Relaxed surfaces of SrEuBr2F2 (P4mm)

Miller indices refer to the conventional cell with roughly a = 4.1 Å, c = 8.7 Å. A slab's termination, or an adsorbate's site, needn't be the most stable one. Unless it was free, the lattice is the bulk crystal's, which may come from another functional.

A (001) slab (4 Br, 2 Eu, 4 F and 2 Sr atoms, net moment 14 μB), relaxed in r2SCAN+rVV10 with the first 4 atoms held:
12
Lattice="4.1821 0 0 0 4.1821 0 0 0 27.8667" pbc="T T F"
Eu 2.091 2.091 11.697
Br 0 0 12.855
Br 2.091 2.091 15.012
Sr 0 0 16.24
Br 2.091 2.091 7.652
Sr 0 0 8.967
F 2.091 0 10.317
F 0 2.091 10.317
F 2.091 0 17.594
F 0 2.091 17.594
Eu 2.091 2.091 18.965
Br 0 0 20.237
